Relaxed structures from a DFT study of the etch step NF3(g) → F (on 3 Pd) + NF2 (on 1 Pd) (NF3 breaking its N-F bond) on bare Pd(111)

They can include metastable forms and reference structures, such as a clean host or a free molecule. Learned potentials proposed many of the starting structures, and made any amorphous part.

A slab (F3NPd64, net moment 25 μB), relaxed in r2SCAN+rVV10 with the first 32 atoms held:
68
Lattice="11.0037 0 0 -5.5019 9.5295 0 0 0 22.5" pbc="T T F"
Pd 0 1.589 6
Pd 2.751 1.589 6
Pd 5.503 1.589 6
Pd 8.254 1.589 6
Pd -1.375 3.971 6
Pd 1.375 3.971 6
Pd 4.127 3.971 6
Pd 6.878 3.971 6
Pd -2.751 6.354 6
Pd 0 6.354 6
Pd 2.751 6.354 6
Pd 5.503 6.354 6
Pd -4.127 8.736 6
Pd -1.376 8.736 6
Pd 1.375 8.736 6
Pd 4.127 8.736 6
Pd 1.375 0.794 8.246
Pd 4.127 0.794 8.246
Pd 6.878 0.794 8.246
Pd 9.629 0.794 8.246
Pd 0 3.177 8.246
Pd 2.751 3.177 8.246
Pd 5.503 3.177 8.246
Pd 8.254 3.177 8.246
Pd -1.375 5.559 8.246
Pd 1.375 5.559 8.246
Pd 4.127 5.559 8.246
Pd 6.878 5.559 8.246
Pd -2.751 7.942 8.246
Pd 0 7.942 8.246
Pd 2.751 7.942 8.246
Pd 5.503 7.942 8.246
Pd 0.003 0.001 10.471
Pd 8.253 0.001 10.47
Pd -1.374 2.382 10.474
Pd 1.377 2.381 10.47
Pd 4.129 2.383 10.472
Pd 6.879 2.38 10.47
Pd -2.747 4.765 10.47
Pd 0.001 4.765 10.47
Pd 2.753 4.764 10.474
Pd 5.505 4.764 10.474
Pd -4.125 7.146 10.472
Pd 1.379 7.146 10.472
Pd 4.129 7.148 10.474
Pd -1.374 7.157 10.491
Pd -2.741 9.524 10.49
Pd -0.007 9.524 10.491
Pd 0.001 1.588 12.728
Pd 2.746 1.603 12.72
Pd 5.514 1.603 12.721
Pd 8.259 1.588 12.728
Pd -1.372 3.966 12.728
Pd 1.379 3.969 12.727
Pd 4.13 3.973 12.729
Pd 6.882 3.97 12.727
Pd -2.757 6.336 12.721
Pd 0.013 6.337 12.72
Pd 2.758 6.35 12.728
Pd 5.503 6.35 12.729
Pd -4.141 8.733 12.72
Pd 1.396 8.734 12.721
Pd 4.129 8.735 12.727
Pd -1.373 8.734 12.801
N -1.388 8.735 15.055
F 4.784 0.248 15.672
F -0.824 7.63 15.67
F -2.63 8.796 15.663

A slab (F3NPd64, net moment 25 μB), relaxed in r2SCAN+rVV10 with the first 32 atoms held:
68
Lattice="11.0037 0 0 -5.5019 9.5295 0 0 0 22.5" pbc="T T F"
Pd 0 1.589 6
Pd 2.751 1.589 6
Pd 5.503 1.589 6
Pd 8.254 1.589 6
Pd -1.375 3.971 6
Pd 1.375 3.971 6
Pd 4.127 3.971 6
Pd 6.878 3.971 6
Pd -2.751 6.354 6
Pd 0 6.354 6
Pd 2.751 6.354 6
Pd 5.503 6.354 6
Pd -4.127 8.736 6
Pd -1.376 8.736 6
Pd 1.375 8.736 6
Pd 4.127 8.736 6
Pd 1.375 0.794 8.246
Pd 4.127 0.794 8.246
Pd 6.878 0.794 8.246
Pd 9.629 0.794 8.246
Pd 0 3.177 8.246
Pd 2.751 3.177 8.246
Pd 5.503 3.177 8.246
Pd 8.254 3.177 8.246
Pd -1.375 5.559 8.246
Pd 1.375 5.559 8.246
Pd 4.127 5.559 8.246
Pd 6.878 5.559 8.246
Pd -2.751 7.942 8.246
Pd 0 7.942 8.246
Pd 2.751 7.942 8.246
Pd 5.503 7.942 8.246
Pd 0.002 0 10.475
Pd 2.754 -0.001 10.475
Pd 5.504 -0.001 10.473
Pd 8.255 -0.001 10.475
Pd -1.373 2.381 10.475
Pd 1.377 2.381 10.475
Pd 4.128 2.382 10.475
Pd 6.88 2.382 10.475
Pd -2.748 4.764 10.475
Pd 0.002 4.765 10.475
Pd 2.753 4.764 10.475
Pd 5.504 4.764 10.476
Pd -4.124 7.147 10.475
Pd -1.373 7.147 10.473
Pd 1.378 7.147 10.473
Pd 4.129 7.147 10.475
Pd 0.004 1.587 12.73
Pd 2.754 1.588 12.73
Pd 5.506 1.59 12.727
Pd 8.257 1.588 12.73
Pd -1.373 3.968 12.729
Pd 1.38 3.968 12.729
Pd 4.13 3.969 12.73
Pd 6.881 3.97 12.73
Pd 0.004 6.349 12.726
Pd -2.749 6.351 12.727
Pd 2.756 6.351 12.728
Pd 5.505 6.351 12.731
Pd -4.124 8.734 12.73
Pd -1.374 8.736 12.726
Pd 1.382 8.735 12.727
Pd 4.131 8.734 12.731
F -0.11 6.695 15.703
F 1.08 8.483 15.72
F -1.063 8.62 15.688
N -0.039 7.933 16.319
